Relaxed structures from a DFT study of an adlayer of CH3O on Si-terminated IrSi(011) (axes b < a < c)

They can include metastable forms and reference structures, such as a clean host or a free molecule. Learned potentials proposed many of the starting structures, and made any amorphous part.

A slab (C20H60Ir48O20Si48), relaxed in rev-vdW-DF2 with the first 48 atoms held:
196
Lattice="13.176 0 0 -5.5698 11.9409 0 0 0 25" pbc="T T F"
Si 6.923 2.416 6
Si -0.296 2.818 6
Si 2.237 5.401 6
Si 8.194 5.803 6
Si -2.449 8.386 6
Si 3.507 8.788 6
Si 6.04 11.371 6
Si -1.179 11.774 6
Ir 0.398 0.6 6.788
Ir 4.62 2.107 6.788
Ir 8.888 3.585 6.788
Ir -0.066 5.092 6.788
Ir 4.201 6.571 6.788
Ir 8.423 8.078 6.788
Ir -0.485 9.556 6.788
Ir 3.737 11.063 6.788
Ir 6.696 0.194 7.05
Ir 10.963 1.672 7.05
Ir 2.009 3.179 7.05
Ir 6.277 4.657 7.05
Ir -2.677 6.164 7.05
Ir 1.59 7.643 7.05
Ir 5.812 9.15 7.05
Ir -3.096 10.628 7.05
Si 2.703 0.961 7.837
Si 8.66 1.364 7.837
Si 11.193 3.947 7.837
Si 3.973 4.349 7.837
Si 6.506 6.932 7.837
Si -0.713 7.334 7.837
Si 1.82 9.917 7.837
Si 7.777 10.319 7.837
Si 12.434 0.724 8.916
Si 5.215 1.126 8.916
Si 7.747 3.709 8.916
Si 0.528 4.111 8.916
Si 3.061 6.694 8.916
Si 9.018 7.096 8.916
Si -1.625 9.68 8.916
Si 4.331 10.082 8.916
Ir 10.131 0.415 9.704
Ir 1.222 1.894 9.704
Ir 5.444 3.401 9.704
Ir 9.712 4.879 9.704
Ir 0.758 6.386 9.704
Ir 5.025 7.864 9.704
Ir -3.929 9.371 9.704
Ir 0.339 10.849 9.704
Ir 7.108 5.929 9.941
Ir 7.542 1.54 10.016
Ir -1.355 2.984 9.951
Ir 2.845 4.535 10.048
Ir -1.792 7.517 10.041
Ir 2.426 8.931 9.981
Ir 6.642 10.47 9.957
Ir -2.259 11.918 9.971
Si 7.294 8.269 10.649
Si 3.483 2.32 10.713
Si 9.568 2.661 10.736
Si 2.585 11.267 10.735
Si -4.511 11.586 10.745
Si -1.14 5.262 10.788
Si 4.863 5.649 10.79
Si 0.218 8.615 10.868
Si 0.071 2.049 11.81
Si 6.015 2.466 11.841
Si 8.53 5.044 11.817
Si -3.279 8.393 11.822
Si -0.843 11.082 11.848
Si 5.155 11.356 11.812
Si 1.364 5.606 11.872
Si 3.827 7.979 11.878
Ir 11.009 1.642 12.425
Ir 5.782 9.144 12.45
Ir 6.684 0.285 12.547
Ir 6.289 4.704 12.491
Ir -2.668 6.18 12.455
Ir -3.076 10.58 12.515
Ir 7.93 7.436 12.63
Ir 4.104 1.483 12.704
Ir 1.643 7.797 12.697
Ir 3.233 10.444 12.741
Ir 7.512 11.681 12.742
Ir 8.398 2.717 12.758
Ir 1.917 3.168 12.793
Ir 3.658 5.645 12.817
Ir -0.932 8.838 12.934
Ir -0.47 4.636 12.96
Si 8.813 0.568 13.949
Si 7.824 9.512 13.862
Si 4.061 3.467 14.031
Si 1.331 1.112 14.066
Si -0.62 6.708 14.079
O 10.448 0.985 14.424
Si 9.636 3.719 14.448
O 0.768 3.762 14.395
O 9.716 5.434 14.431
O 4.954 8.21 14.445
O 5.633 4.017 14.503
H 7.643 5.388 14.513
O -3.746 9.794 14.477
O 0.134 11.59 14.505
O 2.806 0.456 14.555
O 11.282 3.486 14.602
H 8.367 7.017 14.639
H -2.965 7.866 14.595
H 5.933 11.149 14.614
O 1 6.909 14.683
Si 0.154 9.914 14.747
Si 4.727 6.537 14.776
H 7.21 2.786 14.938
C 8.484 5.951 14.917
H 3.972 9.961 14.892
C 11.195 0.071 15.222
C -3.211 8.714 15.242
H 4.843 1.314 15.325
O 1.714 9.711 15.316
H 2.082 5.057 15.378
C 4.415 9.096 15.413
O 7.17 9.353 15.425
C 6.495 3.431 15.461
O 8.346 0.359 15.561
C 5.632 0.603 15.568
H 12.067 0.599 15.595
H 6.593 1.082 15.647
O 0.651 1.324 15.602
O 3.562 3.004 15.594
C 1.243 4.388 15.57
O -1.319 6.379 15.558
O 6.098 6.268 15.723
H -2.313 9.054 15.743
H -1.914 11.034 15.78
H -0.421 2.962 15.856
C -1.448 3.261 15.941
H 3.621 8.579 15.943
C -2.643 11.823 15.852
O 9.085 3.437 15.991
H 6.995 4.247 15.975
H 0.393 4.929 15.99
H 8.488 5.903 16.011
O 3.608 6.343 16.018
H 9.214 8.393 15.976
H 5.005 11.641 16.045
C 1.126 7.278 16.06
H 5.186 9.437 16.108
H 5.936 2.844 16.184
H 2.092 7.727 16.189
O -0.649 9.706 16.231
H -3.583 11.382 16.178
H 1.537 3.607 16.27
H 7.728 11.126 16.342
H 11.165 2.44 16.399
H 0.344 7.968 16.363
H 5.402 0.113 16.516
H -1.552 4.168 16.55
H 3.255 0.642 16.571
C 7.487 10.086 16.581
H 1.059 6.384 16.689
H 7.45 7.473 16.729
C 1.967 10.05 16.672
C 8.717 0.872 16.814
H 9.634 1.463 16.776
C -1.735 6.704 16.844
H 3.035 10.246 16.793
C 3.913 3.422 16.889
H 4.656 4.227 16.894
H -2.836 6.665 16.919
C 6.492 6.963 16.89
C 0.911 1.488 16.982
H 1.438 10.949 16.995
H 8.337 9.648 17.14
H 7.913 1.515 17.218
H 1.891 1.932 17.183
H -1.419 7.703 17.157
H 5.778 7.732 17.214
C 9.157 3.942 17.295
H 6.615 10.083 17.264
H 0.139 2.137 17.429
H 3.022 3.788 17.427
H 9.718 4.883 17.367
C 3.645 6.46 17.425
H 1.696 9.223 17.352
H 8.872 0.043 17.528
H 0.864 0.52 17.51
H 4.319 2.562 17.461
H -1.318 5.978 17.571
C -0.876 9.958 17.593
H 8.135 4.117 17.684
H 6.618 6.238 17.718
H 2.732 5.999 17.837
H 3.663 7.516 17.752
H -1.962 9.9 17.8
H 4.507 5.95 17.875
H -0.526 10.952 17.918
H 9.647 3.21 17.963
H -0.367 9.204 18.221
